Relaxed structures: P-3m1 TiS2(0001) on I4/mmm SnF4(001)

5 cells of TiS2(0001) on 3 of SnF4(001), with [1-100] along [110]; the film is strained by +1.1% and −2.7% in the plane and +1.1% along its normal. The learned potential PET-MAD placed the film on the substrate, for up to three pairs of terminations. DFT then relaxed up to 6 Å on each side of the interface, with the rest of the substrate held and the rest of the film rigid, and the same atoms of each slab alone.

The interface (60 F, 40 S, 15 Sn and 20 Ti atoms), relaxed in r2SCAN+rVV10:
135
Lattice="4.0647 4.0647 0 -8.1294 4.0647 0 0 0 56" pbc="T T F"
F -4.076 4.065 7.069
F -0.011 4.065 7.069
F 4.053 4.065 7.069
F -0.002 2.03 8.931
F -6.101 4.061 8.932
Sn -4.068 4.061 8.947
F -2.037 4.061 8.932
Sn -0.004 4.061 8.947
F 2.028 4.061 8.932
Sn 4.061 4.061 8.947
F -4.066 6.095 8.931
F -0.002 6.095 8.931
F -0.004 0.003 10.837
F -4.069 4.067 10.837
F -0.004 4.067 10.837
F -2.034 2.034 10.97
F 2.03 2.034 10.97
F -2.034 6.099 10.97
F -4.065 2.032 12.861
Sn -2.032 2.032 12.861
F 0 2.032 12.861
Sn 2.032 2.032 12.861
F -6.097 4.065 12.861
F -2.032 4.065 12.861
F 2.032 4.065 12.861
F -4.065 6.097 12.861
Sn -2.032 6.097 12.861
F 0 0 14.764
F -2.032 2.032 14.761
F 2.032 2.032 14.761
F -4.065 4.065 14.764
F 0 4.065 14.764
F -2.032 6.097 14.761
Sn 0 0 16.664
F -4.065 2.032 16.664
F 0 2.032 16.664
F -6.097 4.065 16.664
Sn -4.065 4.065 16.664
F -2.032 4.065 16.664
Sn 0 4.065 16.664
F 2.032 4.065 16.664
F -4.065 6.097 16.664
F 0 0 18.564
F -2.032 2.032 18.567
F 2.032 2.032 18.567
F -4.065 4.065 18.564
F 0 4.065 18.564
F -2.032 6.097 18.567
F -4.065 2.032 20.467
Sn -2.032 2.032 20.467
F 0 2.032 20.467
Sn 2.032 2.032 20.467
F -6.097 4.065 20.467
F -2.032 4.065 20.467
F 2.032 4.065 20.467
F -4.065 6.097 20.467
Sn -2.032 6.097 20.467
F 0.008 0.007 22.404
F -2.036 2.03 22.361
F 2.034 2.033 22.361
F -4.066 4.065 22.404
F -0.013 4.052 22.407
F -2.033 6.097 22.36
F -6.102 4.074 24.346
Sn -4.067 4.061 24.291
F -2.033 4.053 24.348
Sn -0.002 4.063 24.295
F 2.029 4.062 24.306
Sn 4.06 4.061 24.291
F -4.055 6.092 24.324
F -0.013 6.096 24.317
F -0.003 2.03 24.358
F 4.023 4.029 26.167
F -4.069 4.052 26.168
F 0.032 4.099 26.171
S -4.482 2.351 28.798
S -1.234 3.163 28.799
S 2.025 3.978 28.797
S -6.911 4.796 28.806
S -3.667 5.614 28.802
Ti -2.6 1.797 30.211
Ti 0.656 2.615 30.213
Ti -5.032 4.241 30.217
Ti -1.785 5.051 30.211
Ti -4.219 7.495 30.22
S -0.709 1.254 31.631
S -3.146 3.688 31.631
S 0.103 4.502 31.631
S -5.584 6.132 31.633
S -2.331 6.942 31.632
S -4.523 2.312 34.56
S -1.271 3.125 34.56
S 1.98 3.938 34.56
S -6.962 4.751 34.56
S -3.71 5.564 34.56
Ti -2.634 1.763 35.98
Ti 0.618 2.576 35.98
Ti -5.073 4.202 35.98
Ti -1.821 5.015 35.98
Ti -4.26 7.454 35.98
S -0.747 1.212 37.398
S -3.186 3.651 37.398
S 0.066 4.464 37.398
S -5.624 6.09 37.398
S -2.373 6.903 37.398
S -4.523 2.312 40.344
S -1.271 3.125 40.344
S 1.98 3.938 40.344
S -6.962 4.751 40.344
S -3.71 5.564 40.344
Ti -2.634 1.763 41.764
Ti 0.618 2.576 41.764
Ti -5.073 4.202 41.764
Ti -1.821 5.015 41.764
Ti -4.26 7.454 41.764
S -0.747 1.212 43.183
S -3.186 3.651 43.183
S 0.066 4.464 43.183
S -5.624 6.09 43.183
S -2.373 6.903 43.183
S -1.312 3.087 46.109
S 1.94 3.9 46.109
S -7.002 4.713 46.109
S -3.75 5.526 46.109
S -0.499 6.339 46.109
Ti -2.678 1.718 47.524
Ti 0.574 2.531 47.524
Ti -5.117 4.157 47.524
Ti -1.865 4.97 47.524
Ti -4.304 7.409 47.524
S -0.791 1.171 48.948
S -3.229 3.61 48.948
S 0.022 4.423 48.948
S -5.668 6.048 48.948
S -2.416 6.861 48.948

The strained slab of P-3m1 TiS2(0001) alone (40 S and 20 Ti atoms), relaxed in r2SCAN+rVV10:
60
Lattice="4.0647 4.0647 0 -8.1294 4.0647 0 0 0 33.6" pbc="T T F"
S -4.504 2.333 6.723
S -1.252 3.147 6.723
S 2 3.959 6.723
S -6.942 4.772 6.723
S -3.691 5.584 6.723
Ti -2.612 1.775 8.146
Ti 0.639 2.589 8.147
Ti -5.052 4.215 8.148
Ti -1.798 5.027 8.147
Ti -4.235 7.465 8.145
S -0.729 1.231 9.562
S -3.167 3.669 9.562
S 0.084 4.482 9.562
S -5.606 6.108 9.561
S -2.356 6.921 9.562
S -4.542 2.296 12.489
S -1.29 3.109 12.489
S 1.962 3.922 12.489
S -6.98 4.735 12.489
S -3.729 5.548 12.489
Ti -2.652 1.748 13.91
Ti 0.599 2.561 13.91
Ti -5.091 4.187 13.91
Ti -1.839 5 13.91
Ti -4.278 7.439 13.91
S -0.765 1.197 15.328
S -3.204 3.636 15.328
S 0.048 4.449 15.328
S -5.643 6.075 15.328
S -2.391 6.888 15.328
S -4.542 2.296 18.274
S -1.29 3.109 18.274
S 1.962 3.922 18.274
S -6.98 4.735 18.274
S -3.729 5.548 18.274
Ti -2.652 1.748 19.694
Ti 0.599 2.561 19.694
Ti -5.091 4.187 19.694
Ti -1.839 5 19.694
Ti -4.278 7.439 19.694
S -0.765 1.197 21.113
S -3.204 3.636 21.113
S 0.048 4.449 21.113
S -5.643 6.075 21.113
S -2.391 6.888 21.113
S -1.33 3.072 24.039
S 1.921 3.885 24.039
S -7.021 4.697 24.039
S -3.769 5.51 24.039
S -0.517 6.323 24.039
Ti -2.696 1.702 25.454
Ti 0.555 2.515 25.454
Ti -5.135 4.141 25.454
Ti -1.884 4.954 25.454
Ti -4.322 7.393 25.454
S -0.809 1.155 26.878
S -3.248 3.594 26.878
S 0.004 4.407 26.878
S -5.687 6.033 26.878
S -2.435 6.846 26.878
